Relaxed surfaces of SnGe2Au3Sc3 (P3m1)

Miller indices refer to the conventional cell with roughly a = 4.4 Å, c = 10.8 Å. A slab's termination, or an adsorbate's site, needn't be the most stable one. Unless it was free, the lattice is the bulk crystal's, which may come from another functional.

A (01-12) slab (24 Au, 16 Ge, 24 Sc and 8 Sn atoms), relaxed in r2SCAN with the first 30 atoms held:
72
Lattice="8.9318 0 0 4.4659 13.3965 0 0 0 27.6047" pbc="T T F"
Ge 2.233 2.247 12.238
Ge 6.699 2.247 12.238
Sc 4.466 4.439 12.209
Sc 8.932 4.439 12.209
Ge 2.233 6.68 12.215
Ge 6.699 6.68 12.215
Sc 4.466 8.883 12.195
Sc 8.932 8.883 12.195
Sn 6.699 11.158 12.224
Sn 11.165 11.158 12.224
Sc 4.466 0.063 12.273
Sc 8.932 0.063 12.273
Au 4.466 2.257 13.824
Au 8.932 2.257 13.824
Au 4.466 6.639 13.765
Au 8.932 6.639 13.765
Au 4.466 11.209 13.839
Au 8.932 11.209 13.839
Ge 4.466 0.014 15.396
Ge 8.932 0.014 15.396
Sc 2.233 2.206 15.367
Sc 6.699 2.206 15.367
Ge 4.466 4.447 15.373
Ge 8.932 4.447 15.373
Sc 2.233 6.65 15.352
Sc 6.699 6.65 15.352
Sn 4.466 8.925 15.382
Sn 8.932 8.925 15.382
Sc 6.699 11.226 15.43
Sc 11.165 11.226 15.43
Au 4.466 2.467 7.965
Au 4.466 10.919 8.061
Au 8.932 6.711 8.27
Sn 8.932 0.077 8.848
Sn 8.932 13.361 8.861
Sc 1.928 2.301 9.111
Sc 7.004 2.301 9.111
Ge 8.932 4.339 9.09
Ge 4.466 4.633 9.144
Sc 2.623 6.645 9.131
Sc 6.309 6.645 9.131
Ge 4.466 8.681 9.091
Ge 8.932 9.072 9.068
Sc 7.025 11.132 9.105
Sc 10.839 11.132 9.105
Au 6.704 8.864 10.649
Au 11.159 8.864 10.649
Au 2.234 0.062 10.656
Au 6.698 0.062 10.656
Au 2.227 4.462 10.715
Au 6.705 4.462 10.715
Au 2.233 0.03 16.949
Au 6.698 0.03 16.949
Au 2.247 4.438 16.886
Au 6.685 4.438 16.886
Au 6.695 8.926 16.993
Au 11.169 8.926 16.993
Sc 4.466 0.511 18.436
Sc 8.932 4.552 18.425
Sc 4.466 12.921 18.427
Ge 2.34 2.262 18.531
Ge 6.592 2.262 18.531
Sc 4.466 4.096 18.477
Ge 6.586 11.156 18.548
Ge 11.277 11.156 18.548
Sc 8.932 8.789 18.575
Sc 4.466 9.311 18.588
Sn 6.877 6.664 18.691
Sn 10.986 6.664 18.691
Au 8.932 11.336 19.439
Au 8.932 2.085 19.459
Au 4.466 6.666 19.726

A (11-20) slab (15 Au, 10 Ge, 15 Sc and 5 Sn atoms), relaxed in r2SCAN:
45
Lattice="7.7352 0 0 0 10.9378 0 0 0 23.8318" pbc="T T F"
Au 4.431 5.937 6.987
Sn 7.594 10.867 7.068
Ge 5.189 3.494 7.3
Ge 2.257 7.325 7.28
Sc 2.651 1.94 7.485
Au 0.014 2.794 7.519
Au 2.521 10.005 7.467
Sc 7.463 5.593 7.736
Sc 5.077 8.695 7.689
Sn 3.972 0.058 9.609
Ge 1.393 3.729 9.641
Sc 4.054 5.618 9.608
Au 6.553 10.031 9.627
Sc 6.538 1.92 9.68
Au 3.951 2.883 9.705
Au 1.429 6.378 9.728
Ge 6.559 7.341 9.748
Sc 1.4 9.079 9.674
Sn 0.087 0.043 11.916
Sc 2.664 1.929 11.916
Au 0.096 2.846 11.916
Ge 5.246 3.708 11.916
Sc 0.091 5.53 11.916
Au 5.245 6.393 11.916
Ge 2.696 7.323 11.916
Sc 5.274 9.097 11.916
Au 2.701 10.043 11.916
Au 3.951 2.883 14.127
Au 1.429 6.378 14.104
Ge 6.559 7.341 14.084
Sn 3.972 0.058 14.223
Sc 6.538 1.92 14.152
Ge 1.393 3.729 14.191
Sc 4.054 5.618 14.224
Sc 1.4 9.079 14.158
Au 6.553 10.031 14.205
Sc 7.463 5.593 16.096
Sc 5.077 8.695 16.143
Sc 2.651 1.94 16.346
Au 0.014 2.794 16.313
Au 2.521 10.005 16.365
Ge 5.189 3.494 16.532
Ge 2.257 7.325 16.552
Au 4.431 5.937 16.844
Sn 7.594 10.867 16.764

A (01-12) slab (12 Au, 8 Ge, 12 Sc and 4 Sn atoms), relaxed in r2SCAN with the first 18 atoms held:
36
Lattice="4.4659 0 0 0 13.3965 0 0 0 26.038" pbc="T T F"
Au 2.233 4.524 10.608
Au 2.233 8.906 10.667
Au 2.233 13.351 10.681
Sn 2.233 2.238 12.224
Sc 0 4.513 12.195
Ge 2.233 6.717 12.215
Sc 0 8.958 12.209
Ge 2.233 11.15 12.238
Sc 0 13.334 12.273
Au 0 2.188 13.839
Au 0 6.757 13.765
Au 0 11.139 13.824
Sc 2.233 2.17 15.43
Sn 0 4.472 15.382
Sc 2.233 6.746 15.352
Ge 0 8.95 15.373
Sc 2.233 11.191 15.367
Ge 0 13.383 15.396
Au 0 2.429 7.641
Au 0 10.95 7.645
Au 0 6.709 7.655
Sn 0 13.382 8.815
Ge 0 4.544 8.997
Ge 0 8.864 9.046
Sc 2.233 2.257 9.129
Sc 2.233 6.735 9.135
Sc 2.233 11.102 9.158
Au 2.233 8.956 16.91
Au 2.233 13.365 16.897
Au 2.233 4.463 17.031
Sc 0 9.459 18.431
Ge 2.233 2.092 18.543
Sc 0 3.84 18.53
Ge 2.233 11.24 18.515
Sc 0 13.337 18.458
Sn 2.233 6.739 18.715

A (0001) slab (3 Au, 2 Ge, 3 Sc and 1 Sn atoms), relaxed in r2SCAN with the first 3 atoms held:
9
Lattice="4.4659 0 0 -2.2329 3.8676 0 0 0 24.0042" pbc="T T F"
Sc 2.233 1.289 10.986
Au 0 2.578 11.919
Sn 0 0 12.893
Sc 0 0 7.647
Au 2.233 1.289 8.221
Ge 0 2.578 9.249
Sc 0 2.578 14.823
Au 0 0 15.745
Ge 2.233 1.289 16.18

A (10-11) slab (9 Au, 6 Ge, 9 Sc and 3 Sn atoms), relaxed in r2SCAN with the first 9 atoms held:
27
Lattice="4.4659 0 0 2.2329 11.6014 0 0 0 24.041" pbc="T T F"
Ge 2.233 1.309 11.109
Ge 4.466 5.139 11.096
Sn 2.233 9.029 11.104
Au 4.466 0.067 12.038
Au 2.233 3.838 12.004
Au 4.466 7.681 11.995
Sc 4.466 2.608 12.936
Sc 2.233 6.372 12.9
Sc 4.466 10.366 12.945
Sn 4.466 10.332 7.584
Ge 2.233 6.417 7.846
Ge 4.466 2.598 7.896
Au 4.466 5.138 8.331
Au 2.233 8.97 8.267
Au 2.233 1.352 8.356
Sc 4.466 0.035 9.241
Sc 4.466 7.683 9.195
Sc 2.233 3.897 9.259
Ge 4.466 0.019 14.732
Ge 2.233 3.878 14.724
Sn 4.466 7.725 14.753
Au 4.466 2.58 15.704
Au 2.233 6.403 15.786
Au 4.466 10.364 15.751
Sc 2.233 1.33 16.341
Sc 4.466 5.1 16.443
Sc 2.233 9.061 16.429
